Relaxed surfaces of La2MnO4 (P42/ncm)

Miller indices refer to the conventional cell with roughly a = 5.7 Å, c = 12.7 Å. A slab's termination, or an adsorbate's site, needn't be the most stable one. Unless it was free, the lattice is the bulk crystal's, which may come from another functional.

A (112) slab (24 La, 12 Mn and 48 O atoms), relaxed in r2SCAN+U with the first 34 atoms held:
84
Lattice="8.1564 0 0 0 14.8353 0 0 0 26.112" pbc="T T F"
O 4.078 1.456 11.227
O 0 8.874 11.227
O 0 11.978 11.442
Mn 2.039 1.812 11.461
Mn 6.117 1.812 11.461
O 4.078 6.481 11.479
O 0 2.168 11.695
O 4.078 9.586 11.695
La 0 14.165 12.112
O 0 5.918 12.336
La 4.078 14.021 12.329
La 1.909 10.663 12.404
La 6.248 10.663 12.404
O 2.552 3.721 12.717
O 5.604 3.721 12.717
O 2.039 0.691 13.164
O 6.117 0.691 13.164
Mn 0 8.109 13.164
O 2.039 8.109 13.164
Mn 4.078 8.109 13.164
O 6.117 8.109 13.164
O 2.552 12.496 13.611
O 5.604 12.496 13.611
La 1.909 5.554 13.924
La 6.248 5.554 13.924
La 4.078 2.196 13.999
O 0 10.3 13.992
La 0 2.053 14.216
O 4.078 6.632 14.633
O 0 14.049 14.633
O 4.078 9.736 14.849
O 0 4.239 14.886
Mn 2.039 14.405 14.867
Mn 6.117 14.405 14.867
O 0 3.774 8.087
O 4.078 3.78 8.157
Mn 2.017 4.096 8.163
Mn 6.139 4.096 8.163
O 0 13.83 8.188
O 4.078 14.019 8.163
La 4.078 1.415 8.878
La 0 1.184 8.973
La 2.127 12.94 9.022
La 6.03 12.94 9.022
O 4.078 8.318 9.272
O 2.001 2.432 9.444
O 6.155 2.432 9.444
O 1.947 10.584 9.727
O 6.21 10.585 9.727
O 1.972 5.433 9.808
O 6.185 5.433 9.808
Mn 4.078 10.322 9.811
Mn 0 10.405 9.878
O 1.661 14.631 10.432
O 6.496 14.631 10.432
La 2.271 7.653 10.465
La 5.885 7.653 10.465
La 0 4.37 10.638
O 4.078 12.422 10.601
La 4.078 4.367 10.746
O 4.078 14.672 15.053
O 0 7.358 15.243
La 4.078 11.798 15.572
O 4.078 3.795 15.71
La -0.001 11.785 15.716
O 1.711 1.624 15.852
O 6.445 1.624 15.853
La 2.252 8.582 15.871
La 5.903 8.582 15.871
O 1.959 10.757 16.356
O 6.197 10.756 16.357
Mn 0 5.801 16.49
Mn 4.078 5.938 16.528
O 1.954 5.612 16.611
O 6.203 5.612 16.611
O 4.078 7.904 17.081
O 1.994 13.88 17.056
O 6.164 13.879 17.055
La 0 0.298 17.287
La 2.134 3.321 17.284
La 6.022 3.322 17.284
La 4.079 0.069 17.374
O 0 2.451 18.084
O 4.078 2.208 18.152

A (102) slab (24 La, 12 Mn and 48 O atoms), relaxed in r2SCAN+U with the first 32 atoms held:
84
Lattice="5.7674 0 0 0 16.9296 0 0 0 28.2583" pbc="T T F"
La 2.976 1.252 11.995
O 4.326 3.553 12.042
La 5.675 9.716 11.995
O 4.326 12.018 12.042
La 0.092 5.729 12.223
La 2.792 14.193 12.223
O 2.521 5.961 12.809
O 0.363 14.426 12.809
Mn 0 2.57 13.097
Mn 2.884 11.035 13.097
O 5.405 7.644 13.385
O 3.246 16.109 13.385
La 2.976 7.877 13.971
La 5.675 16.342 13.971
O 1.442 1.588 14.152
La 2.792 3.889 14.199
O 1.442 10.053 14.152
La 0.092 12.354 14.199
O 4.326 1.9 14.443
O 0.363 4.49 14.389
O 4.326 10.365 14.443
O 2.521 12.955 14.389
Mn 2.884 0.606 15.208
Mn 0 9.07 15.208
O 3.246 5.186 16.027
O 1.442 7.776 15.973
O 5.405 13.65 16.027
O 1.442 16.241 15.973
La 5.675 5.787 16.217
La 2.976 14.252 16.217
O 4.326 8.088 16.263
O 4.326 16.553 16.263
O 4.538 7.67 8.094
O 4.113 16.135 8.094
La 2.803 1.025 8.21
La 0.08 9.489 8.21
O 0.545 1.292 8.664
O 2.338 9.757 8.665
Mn 5.697 6.442 9.005
Mn 2.954 14.907 9.005
O 3.437 2.585 9.607
O 5.214 11.05 9.607
O 1.285 5.349 9.82
O 1.599 13.814 9.821
La 2.872 7.676 9.927
La 0.012 16.141 9.927
La 5.734 3.076 9.956
La 2.917 11.541 9.956
O 4.339 5.768 10.276
O 0.46 8.181 10.268
O 4.312 14.233 10.276
O 2.424 16.646 10.268
Mn 2.894 4.416 10.756
Mn 5.757 12.881 10.756
O 5.387 0.7 11.703
O 3.264 9.165 11.703
O 1.469 3.249 11.791
O 1.414 11.713 11.791
La 0.091 1.815 16.38
La 2.793 10.28 16.38
O 2.426 2.134 16.894
O 0.457 10.598 16.894
Mn 2.882 7.071 17.423
Mn 0.002 15.536 17.423
O 5.35 3.507 17.917
O 3.301 11.971 17.917
O 1.382 5.93 18.161
O 1.502 14.393 18.161
La 2.843 0.093 18.297
La 2.898 3.948 18.299
La 0.041 8.557 18.297
La 5.753 12.412 18.298
O 0.476 0.542 18.512
O 2.408 9.006 18.511
O 4.488 6.35 18.604
O 4.162 14.816 18.604
Mn 0.041 5.198 19.396
Mn 2.843 13.662 19.395
O 3.484 1.815 19.642
O 5.168 10.279 19.642
La 5.711 2.076 20.055
La 2.94 10.539 20.055
O 1.189 3.888 20.197
O 1.696 12.351 20.197

A (111) slab (24 La, 12 Mn and 48 O atoms), relaxed in r2SCAN+U with the first 32 atoms held:
84
Lattice="8.1564 0 0 4.0782 13.0457 0 0 0 27.2614" pbc="T T F"
O 4.078 9.454 11.561
O 2.039 3.336 11.694
O 6.117 3.336 11.694
O 8.156 10.263 11.827
La 4.078 5.006 12.107
La 5.987 11.489 12.23
La 10.326 11.489 12.23
La 8.156 4.925 12.354
O 8.156 7.21 12.429
O 2.552 0.527 12.916
O 5.604 0.527 12.916
O 4.078 6.89 13.403
O 8.156 2.294 13.498
Mn 2.039 2.698 13.631
Mn 6.117 2.698 13.631
Mn 4.078 9.221 13.631
O 6.117 9.221 13.631
Mn 8.156 9.221 13.631
O 10.195 9.221 13.631
O 4.078 3.103 13.764
O 4.078 11.552 13.858
O 1.526 4.869 14.345
O 6.63 4.869 14.345
O 8.156 11.232 14.832
La 4.078 0.472 14.907
La 5.987 6.954 15.031
La 10.326 6.954 15.031
La 8.156 0.39 15.155
O 8.156 8.179 15.434
O 2.039 2.061 15.568
O 6.117 2.061 15.568
O 4.078 8.988 15.701
O 1.993 5.15 7.872
O 4.01 11.689 7.874
La 3.932 6.057 8.694
La 10.286 12.616 8.683
La 8.415 6.115 8.794
La 5.895 12.563 8.757
O 3.582 8.143 9.096
Mn 4.031 10.082 9.391
Mn 2.041 3.641 9.514
O 1.861 1.595 9.561
O 6.271 1.559 9.639
O 8.19 8.218 9.624
Mn 6.112 3.69 9.729
O 4.139 3.814 9.728
Mn 8.152 10.373 9.798
O 6.113 10.454 9.823
O 8.099 12.634 9.813
O 8.055 4.129 9.857
O 10.172 10.646 9.9
O 2.243 6.019 10.541
O 5.729 6.113 10.456
O 4.193 12.501 10.75
La 4.05 1.593 11.132
La 10.169 8.246 11.136
La 8.185 1.735 11.168
La 6.232 8.229 11.187
La 4.049 3.662 16.093
La 8.185 3.803 16.129
La 6.144 10.196 16.126
La 10.081 10.214 16.075
O 3.963 5.941 16.512
O 5.914 12.423 16.72
O 10.584 12.329 16.806
O 4.18 1.268 17.405
O 8.214 5.808 17.449
O 6.141 7.796 17.361
O 10.2 7.988 17.438
O 8.095 1.583 17.533
Mn 6.122 1.707 17.533
Mn 8.16 8.069 17.464
O 5.964 3.838 17.623
O 8.123 10.224 17.637
Mn 2.037 1.756 17.747
O 2.217 3.802 17.7
Mn 4.126 8.361 17.871
O 4.574 10.299 18.165
La 2.261 5.879 18.505
La 7.897 12.327 18.467
La 6.026 5.826 18.579
La 4.224 12.385 18.567
O 2.085 0.246 19.389
O 4.146 6.753 19.387
